Relaxed structures from a DFT study of Al(CH3CH(CH2)CH3)3 adsorbed on Al-terminated γ-TiAl(110)

They can include metastable forms and reference structures, such as a clean host or a free molecule. Learned potentials proposed many of the starting structures, and made any amorphous part.

A slab (Al65C12H27Ti48), relaxed in rev-vdW-DF2 with the first 64 atoms held:
152
Lattice="13.8647 0 0 -4.3372 13.1689 0 0 0 27.5" pbc="T T F"
Al 5.795 0.823 6
Al 12.727 0.823 6
Al 3.519 2.469 6
Al 10.452 2.469 6
Al 1.244 4.115 6
Al 8.177 4.115 6
Al -1.031 5.761 6
Al 5.901 5.761 6
Al 3.626 7.407 6
Al 10.559 7.407 6
Al 1.351 9.054 6
Al 8.283 9.054 6
Al -0.924 10.7 6
Al 6.008 10.7 6
Al -3.2 12.346 6
Al 3.733 12.346 6
Ti 3.466 0 7.404
Ti 10.399 0 7.404
Ti 1.191 1.646 7.404
Ti 8.123 1.646 7.404
Ti -1.084 3.292 7.404
Ti 5.848 3.292 7.404
Ti 3.573 4.938 7.404
Ti 10.505 4.938 7.404
Ti 1.298 6.584 7.404
Ti 8.23 6.584 7.404
Ti -0.978 8.23 7.404
Ti 5.955 8.23 7.404
Ti -3.253 9.877 7.404
Ti 3.679 9.877 7.404
Ti 1.404 11.523 7.404
Ti 8.337 11.523 7.404
Al 5.795 0.823 8.808
Al 12.727 0.823 8.808
Al 3.519 2.469 8.808
Al 10.452 2.469 8.808
Al 1.244 4.115 8.808
Al 8.177 4.115 8.808
Al -1.031 5.761 8.808
Al 5.901 5.761 8.808
Al 3.626 7.407 8.808
Al 10.559 7.407 8.808
Al 1.351 9.054 8.808
Al 8.283 9.054 8.808
Al -0.924 10.7 8.808
Al 6.008 10.7 8.808
Al -3.2 12.346 8.808
Al 3.733 12.346 8.808
Ti 3.466 0 10.212
Ti 10.399 0 10.212
Ti 1.191 1.646 10.212
Ti 8.123 1.646 10.212
Ti -1.084 3.292 10.212
Ti 5.848 3.292 10.212
Ti 3.573 4.938 10.212
Ti 10.505 4.938 10.212
Ti 1.298 6.584 10.212
Ti 8.23 6.584 10.212
Ti -0.978 8.23 10.212
Ti 5.955 8.23 10.212
Ti -3.253 9.877 10.212
Ti 3.679 9.877 10.212
Ti 1.404 11.523 10.212
Ti 8.337 11.523 10.212
Al 5.792 0.827 11.627
Al 12.728 0.82 11.624
Al 3.515 2.474 11.628
Al 10.459 2.466 11.646
Al 1.231 4.116 11.63
Al 8.182 4.117 11.615
Al 5.906 5.767 11.622
Al 3.628 7.42 11.623
Al 10.566 7.391 11.628
Al 8.287 9.043 11.625
Al 1.346 9.067 11.635
Al -0.921 10.7 11.636
Al 6.004 10.694 11.621
Al -3.199 12.343 11.63
Al 3.729 12.349 11.624
Al -1.032 5.742 11.657
Ti 1.179 1.646 13.036
Ti 8.134 1.656 13.027
Ti 5.845 3.3 13.026
Ti 3.583 4.97 13.033
Ti 1.307 6.629 13.042
Ti 8.248 6.568 13.033
Ti 5.957 8.231 13.038
Ti -3.248 9.867 13.038
Ti 8.327 11.494 13.032
Ti 6.057 13.154 13.022
Ti 3.46 0.008 13.054
Ti 12.755 3.259 13.13
Ti 10.515 4.888 13.104
Ti -0.982 8.205 13.074
Ti 3.676 9.895 13.053
Ti 1.412 11.55 13.065
Al 12.713 0.765 14.329
Al 8.151 4.118 14.327
Al 1.303 4.158 14.301
Al 5.907 5.768 14.35
Al 10.55 7.406 14.337
Al 5.802 0.848 14.362
Al 3.519 2.49 14.351
Al 3.631 7.427 14.364
Al 8.285 9.039 14.354
Al 1.344 9.068 14.379
Al -0.926 10.7 14.367
Al 6.006 10.697 14.355
Al -3.213 12.336 14.356
Al 3.752 12.381 14.372
Al -1.003 5.816 14.545
Al 10.379 2.334 14.77
Al -0.971 3.541 15.834
H 8.56 0.665 16.554
H 10.155 5.514 16.622
H -0.756 6.572 16.566
H 0.645 1.932 16.666
H 6.553 12.884 16.719
C 9.938 2.313 16.775
C -0.901 5.495 16.816
H 9.258 3.177 16.909
C -0.239 2.293 17.23
H 0.097 5.24 17.228
C 9.265 1.047 17.327
H 12.95 1.416 17.275
H 10.659 7.1 17.266
H 10.821 2.536 17.403
C 10.56 6.026 17.509
C 5.947 13.112 17.611
C 11.904 5.446 17.943
H 5.451 12.181 17.929
H 11.73 4.389 18.216
H 2.327 2.332 18.296
H 9.816 5.941 18.316
H 10.971 0.251 18.417
H 7.652 2.097 18.36
C 8.43 1.349 18.577
C 0.2 2.687 18.656
H 0.355 3.78 18.707
H 7.934 0.44 18.956
H 1.456 0.935 18.971
C 1.542 2.033 19.008
H -1.285 7.234 18.983
C -1.452 6.166 19.198
H 9.069 1.748 19.382
H 12.022 2.74 19.471
H -0.502 5.74 19.552
C 13.011 2.317 19.704
H 12.898 1.221 19.756
H 1.875 2.315 20.02
H 11.681 6.094 20.018
H -0.562 2.672 20.704

A slab (Al65C12H27Ti48), relaxed in rev-vdW-DF2 with the first 64 atoms held:
152
Lattice="13.8647 0 0 -4.3372 13.1689 0 0 0 27.5" pbc="T T F"
Al 5.795 0.823 6
Al 12.727 0.823 6
Al 3.519 2.469 6
Al 10.452 2.469 6
Al 1.244 4.115 6
Al 8.177 4.115 6
Al -1.031 5.761 6
Al 5.901 5.761 6
Al 3.626 7.407 6
Al 10.559 7.407 6
Al 1.351 9.054 6
Al 8.283 9.054 6
Al -0.924 10.7 6
Al 6.008 10.7 6
Al -3.2 12.346 6
Al 3.733 12.346 6
Ti 3.466 0 7.404
Ti 10.399 0 7.404
Ti 1.191 1.646 7.404
Ti 8.123 1.646 7.404
Ti -1.084 3.292 7.404
Ti 5.848 3.292 7.404
Ti 3.573 4.938 7.404
Ti 10.505 4.938 7.404
Ti 1.298 6.584 7.404
Ti 8.23 6.584 7.404
Ti -0.978 8.23 7.404
Ti 5.955 8.23 7.404
Ti -3.253 9.877 7.404
Ti 3.679 9.877 7.404
Ti 1.404 11.523 7.404
Ti 8.337 11.523 7.404
Al 5.795 0.823 8.808
Al 12.727 0.823 8.808
Al 3.519 2.469 8.808
Al 10.452 2.469 8.808
Al 1.244 4.115 8.808
Al 8.177 4.115 8.808
Al -1.031 5.761 8.808
Al 5.901 5.761 8.808
Al 3.626 7.407 8.808
Al 10.559 7.407 8.808
Al 1.351 9.054 8.808
Al 8.283 9.054 8.808
Al -0.924 10.7 8.808
Al 6.008 10.7 8.808
Al -3.2 12.346 8.808
Al 3.733 12.346 8.808
Ti 3.466 0 10.212
Ti 10.399 0 10.212
Ti 1.191 1.646 10.212
Ti 8.123 1.646 10.212
Ti -1.084 3.292 10.212
Ti 5.848 3.292 10.212
Ti 3.573 4.938 10.212
Ti 10.505 4.938 10.212
Ti 1.298 6.584 10.212
Ti 8.23 6.584 10.212
Ti -0.978 8.23 10.212
Ti 5.955 8.23 10.212
Ti -3.253 9.877 10.212
Ti 3.679 9.877 10.212
Ti 1.404 11.523 10.212
Ti 8.337 11.523 10.212
Al 5.791 0.82 11.619
Al 12.717 0.825 11.633
Al 3.513 2.475 11.628
Al 10.443 2.462 11.641
Al 1.238 4.124 11.634
Al 8.178 4.104 11.637
Al -1.028 5.771 11.643
Al 5.905 5.753 11.628
Al 3.628 7.413 11.626
Al 10.572 7.408 11.637
Al 1.365 9.061 11.633
Al 8.293 9.051 11.627
Al -0.923 10.705 11.619
Al 6.006 10.698 11.621
Al -3.206 12.35 11.627
Al 3.728 12.333 11.633
Ti 3.456 0.009 13.025
Ti 1.174 1.657 13.046
Ti 5.844 3.282 13.045
Ti 3.567 4.942 13.048
Ti 8.244 6.574 13.049
Ti 5.973 8.221 13.009
Ti -3.244 9.88 13.043
Ti 1.406 11.517 13.044
Ti 8.335 11.525 13.043
Ti 8.1 1.599 13.075
Ti 12.766 3.298 13.062
Ti 10.51 4.932 13.065
Ti 1.307 6.613 13.069
Ti -0.933 8.269 13.079
Ti 3.685 9.886 13.088
Ti 6.035 13.151 13.061
Al 5.764 0.819 14.337
Al 3.649 7.401 14.334
Al -0.935 10.737 14.334
Al 6.03 10.686 14.326
Al 12.71 0.821 14.367
Al 10.432 2.45 14.38
Al 3.508 2.471 14.357
Al 1.238 4.128 14.367
Al 8.173 4.096 14.368
Al -1.022 5.78 14.378
Al 5.906 5.759 14.355
Al 10.578 7.415 14.367
Al 8.29 9.049 14.353
Al -3.207 12.357 14.356
Al 1.382 9.059 14.52
Al 3.71 12.329 14.529
Al 3.361 10.125 16.087
H 5.515 8.705 16.448
H 0.487 9.252 16.378
H 4.029 13.084 16.432
C 1.425 9.639 16.848
C 3.772 12.088 16.874
H 1.041 12.761 16.947
C 4.659 8.951 17.104
H 1.122 10.684 17.053
H 2.193 6.984 17.17
H 4.117 7.989 17.208
H 4.767 11.764 17.231
H 6.31 1.07 17.302
H 0.449 7.074 17.466
H 6.563 10.896 17.634
C 5.998 0.092 17.71
C 1.436 7.326 17.892
H 7.316 9.324 17.956
C 2.888 12.435 18.098
C 1.526 8.829 18.163
C 6.58 10.05 18.341
C 5.21 9.377 18.486
H 5.357 0.289 18.584
H 2.498 9.034 18.647
H 2.537 11.498 18.567
H 8.427 0.969 18.734
H -0.571 9.073 18.703
H 1.563 6.747 18.82
H 5.997 7.417 19.007
H 4.525 10.105 18.963
C 8.052 0.018 19.149
C 0.424 9.259 19.14
H 6.95 10.428 19.307
C 5.323 8.178 19.435
H 0.492 10.332 19.375
H 4.583 12.595 19.473
H 4.343 7.702 19.597
H 7.446 0.252 20.039
H 0.49 8.698 20.086
H 5.724 8.474 20.418

A slab (Al65C12H27Ti48), relaxed in rev-vdW-DF2 with the first 64 atoms held:
152
Lattice="13.8647 0 0 -4.3372 13.1689 0 0 0 27.5" pbc="T T F"
Al 5.795 0.823 6
Al 12.727 0.823 6
Al 3.519 2.469 6
Al 10.452 2.469 6
Al 1.244 4.115 6
Al 8.177 4.115 6
Al -1.031 5.761 6
Al 5.901 5.761 6
Al 3.626 7.407 6
Al 10.559 7.407 6
Al 1.351 9.054 6
Al 8.283 9.054 6
Al -0.924 10.7 6
Al 6.008 10.7 6
Al -3.2 12.346 6
Al 3.733 12.346 6
Ti 3.466 0 7.404
Ti 10.399 0 7.404
Ti 1.191 1.646 7.404
Ti 8.123 1.646 7.404
Ti -1.084 3.292 7.404
Ti 5.848 3.292 7.404
Ti 3.573 4.938 7.404
Ti 10.505 4.938 7.404
Ti 1.298 6.584 7.404
Ti 8.23 6.584 7.404
Ti -0.978 8.23 7.404
Ti 5.955 8.23 7.404
Ti -3.253 9.877 7.404
Ti 3.679 9.877 7.404
Ti 1.404 11.523 7.404
Ti 8.337 11.523 7.404
Al 5.795 0.823 8.808
Al 12.727 0.823 8.808
Al 3.519 2.469 8.808
Al 10.452 2.469 8.808
Al 1.244 4.115 8.808
Al 8.177 4.115 8.808
Al -1.031 5.761 8.808
Al 5.901 5.761 8.808
Al 3.626 7.407 8.808
Al 10.559 7.407 8.808
Al 1.351 9.054 8.808
Al 8.283 9.054 8.808
Al -0.924 10.7 8.808
Al 6.008 10.7 8.808
Al -3.2 12.346 8.808
Al 3.733 12.346 8.808
Ti 3.466 0 10.212
Ti 10.399 0 10.212
Ti 1.191 1.646 10.212
Ti 8.123 1.646 10.212
Ti -1.084 3.292 10.212
Ti 5.848 3.292 10.212
Ti 3.573 4.938 10.212
Ti 10.505 4.938 10.212
Ti 1.298 6.584 10.212
Ti 8.23 6.584 10.212
Ti -0.978 8.23 10.212
Ti 5.955 8.23 10.212
Ti -3.253 9.877 10.212
Ti 3.679 9.877 10.212
Ti 1.404 11.523 10.212
Ti 8.337 11.523 10.212
Al 5.8 0.824 11.631
Al 12.727 0.83 11.626
Al 3.52 2.47 11.628
Al 10.462 2.473 11.641
Al 1.232 4.113 11.631
Al 8.178 4.118 11.618
Al -1.036 5.745 11.634
Al 5.901 5.764 11.629
Al 3.627 7.412 11.628
Al 10.559 7.4 11.633
Al 1.351 9.057 11.631
Al 8.283 9.053 11.63
Al -0.922 10.699 11.632
Al 6.008 10.701 11.63
Al -3.196 12.343 11.628
Al 3.734 12.35 11.633
Ti 3.474 0.001 13.049
Ti 10.402 0.006 13.043
Ti 1.196 1.649 13.026
Ti 5.848 3.292 13.037
Ti 3.569 4.941 13.041
Ti 1.301 6.595 13.036
Ti 8.234 6.586 13.041
Ti -0.979 8.221 13.049
Ti 5.952 8.235 13.05
Ti 10.611 9.868 13.045
Ti 8.337 11.521 13.048
Ti 8.142 1.663 13.052
Ti 12.75 3.273 13.144
Ti 10.499 4.918 13.075
Ti 3.68 9.885 13.056
Ti 1.41 11.526 13.056
Al 12.739 0.798 14.345
Al 1.253 4.119 14.34
Al 8.156 4.127 14.332
Al 5.808 0.832 14.366
Al 3.521 2.472 14.36
Al -1.028 5.753 14.37
Al 5.899 5.763 14.357
Al 3.622 7.408 14.367
Al 10.557 7.402 14.364
Al 1.346 9.05 14.372
Al 8.283 9.052 14.363
Al -0.923 10.695 14.368
Al 6.01 10.71 14.368
Al -3.193 12.343 14.352
Al 3.745 12.367 14.373
Al 10.415 2.452 14.57
H 9.618 1.587 16.279
H -0.471 6.391 16.33
Al 12.278 3.231 16.372
H 0.748 2.172 16.541
H 13.435 0.907 16.785
C 10.389 2.182 16.827
H 7.812 3.442 16.932
H 9.098 4.694 16.917
C -0.188 1.953 17.09
H 11.012 1.359 17.229
H 11.183 5.426 17.201
H 1.08 4.654 17.254
C 12.159 4.955 17.424
C -0.617 6.036 17.386
C 8.62 3.91 17.526
H 1.521 6.312 17.727
C 0.752 5.532 17.837
H -1.965 7.71 17.765
C 9.62 2.853 17.989
H -0.251 8.077 18.092
H 8.146 1.265 18.205
C -1.024 7.294 18.158
H 2.253 1.516 18.304
H 8.138 4.404 18.385
H 1.259 0.06 18.542
H 12.084 4.608 18.477
C 0.124 1.92 18.6
H 10.347 3.356 18.651
C 8.9 1.783 18.821
C 1.398 1.106 18.865
H 0.314 2.955 18.938
H 0.72 5.231 18.898
H 12.555 0.354 19.089
H 9.603 1.026 19.199
H -1.18 7.054 19.222
C 12.827 1.369 19.428
H 11.931 2.002 19.352
H 8.382 2.231 19.684
H 1.66 1.099 19.935
H 13.094 1.302 20.494

A slab (Al65C12H27Ti48), relaxed in rev-vdW-DF2 with the first 64 atoms held:
152
Lattice="13.8647 0 0 -4.3372 13.1689 0 0 0 27.5" pbc="T T F"
Al 5.795 0.823 6
Al 12.727 0.823 6
Al 3.519 2.469 6
Al 10.452 2.469 6
Al 1.244 4.115 6
Al 8.177 4.115 6
Al -1.031 5.761 6
Al 5.901 5.761 6
Al 3.626 7.407 6
Al 10.559 7.407 6
Al 1.351 9.054 6
Al 8.283 9.054 6
Al -0.924 10.7 6
Al 6.008 10.7 6
Al -3.2 12.346 6
Al 3.733 12.346 6
Ti 3.466 0 7.404
Ti 10.399 0 7.404
Ti 1.191 1.646 7.404
Ti 8.123 1.646 7.404
Ti -1.084 3.292 7.404
Ti 5.848 3.292 7.404
Ti 3.573 4.938 7.404
Ti 10.505 4.938 7.404
Ti 1.298 6.584 7.404
Ti 8.23 6.584 7.404
Ti -0.978 8.23 7.404
Ti 5.955 8.23 7.404
Ti -3.253 9.877 7.404
Ti 3.679 9.877 7.404
Ti 1.404 11.523 7.404
Ti 8.337 11.523 7.404
Al 5.795 0.823 8.808
Al 12.727 0.823 8.808
Al 3.519 2.469 8.808
Al 10.452 2.469 8.808
Al 1.244 4.115 8.808
Al 8.177 4.115 8.808
Al -1.031 5.761 8.808
Al 5.901 5.761 8.808
Al 3.626 7.407 8.808
Al 10.559 7.407 8.808
Al 1.351 9.054 8.808
Al 8.283 9.054 8.808
Al -0.924 10.7 8.808
Al 6.008 10.7 8.808
Al -3.2 12.346 8.808
Al 3.733 12.346 8.808
Ti 3.466 0 10.212
Ti 10.399 0 10.212
Ti 1.191 1.646 10.212
Ti 8.123 1.646 10.212
Ti -1.084 3.292 10.212
Ti 5.848 3.292 10.212
Ti 3.573 4.938 10.212
Ti 10.505 4.938 10.212
Ti 1.298 6.584 10.212
Ti 8.23 6.584 10.212
Ti -0.978 8.23 10.212
Ti 5.955 8.23 10.212
Ti -3.253 9.877 10.212
Ti 3.679 9.877 10.212
Ti 1.404 11.523 10.212
Ti 8.337 11.523 10.212
Al 5.78 0.796 11.622
Al 12.713 0.835 11.622
Al 3.496 2.45 11.623
Al 10.429 2.5 11.639
Al 1.237 4.106 11.63
Al -1.027 5.753 11.61
Al 3.661 7.396 11.635
Al 10.572 7.419 11.626
Al 1.367 9.046 11.618
Al 8.29 9.07 11.628
Al -0.922 10.696 11.613
Al 6 10.702 11.611
Al -3.208 12.348 11.617
Al 3.723 12.336 11.627
Al 8.172 4.146 11.658
Al 5.934 5.766 11.657
Ti 10.378 0.03 13.021
Ti 1.154 1.625 13.048
Ti 8.075 1.632 13.043
Ti 5.776 3.195 13.047
Ti 3.584 4.895 13.05
Ti 1.337 6.579 13.022
Ti -0.954 8.232 12.994
Ti 3.697 9.844 13.045
Ti -3.246 9.893 13.014
Ti 1.391 11.483 13.047
Ti 8.325 11.541 13.011
Ti -0.896 13.139 13.042
Ti 12.739 3.298 13.051
Ti 10.497 5.029 13.119
Ti 8.335 6.731 13.125
Ti 6.033 8.251 13.105
Al 1.24 4.101 14.35
Al 8.109 4.057 14.332
Al 5.894 5.69 14.334
Al -0.969 5.751 14.304
Al 5.983 10.752 14.319
Al 3.717 12.332 14.347
Al 5.766 0.771 14.374
Al 12.692 0.817 14.36
Al 3.478 2.429 14.375
Al 10.405 2.492 14.363
Al 3.666 7.378 14.358
Al 1.357 9.023 14.353
Al -0.949 10.656 14.358
Al -3.235 12.313 14.36
Al 10.76 7.621 14.772
Al 8.351 9.243 14.754
Al 8.285 6.503 15.675
H -1.289 7.324 16.493
H 6.301 10.85 16.469
C -2.385 7.277 16.675
H 5.796 8.384 16.731
C 8.184 9.784 16.73
H 8.901 10.624 16.788
H 11.267 6.211 16.885
H -2.69 10.034 16.885
H 5.553 5.597 17.035
H 7.484 3.974 17.158
C 6.822 10.239 17.261
H 8.576 9.009 17.409
C 8.261 5.957 17.59
C 5.905 9.065 17.592
H -1.11 9.598 17.584
H 9.315 5.706 17.811
C -2.201 9.562 17.752
C 7.366 4.753 17.942
C -2.661 8.115 17.932
H 4.898 9.406 17.88
C 5.889 5.143 17.986
H 10.117 8.123 18.127
H 5.245 4.271 18.177
H 8.011 6.81 18.246
H 7.552 12.078 18.183
H 6.321 8.486 18.433
C 6.957 11.192 18.453
H -2.424 10.172 18.641
H 5.709 5.887 18.779
H 5.972 11.532 18.811
H -0.894 7.446 19.018
H 8.839 3.783 19.231
C -1.987 7.488 19.159
C 7.792 4.12 19.271
H 11.522 6.46 19.325
H 7.467 10.684 19.288
H 7.163 3.252 19.523
H 7.706 4.853 20.09
H -2.19 8.071 20.071
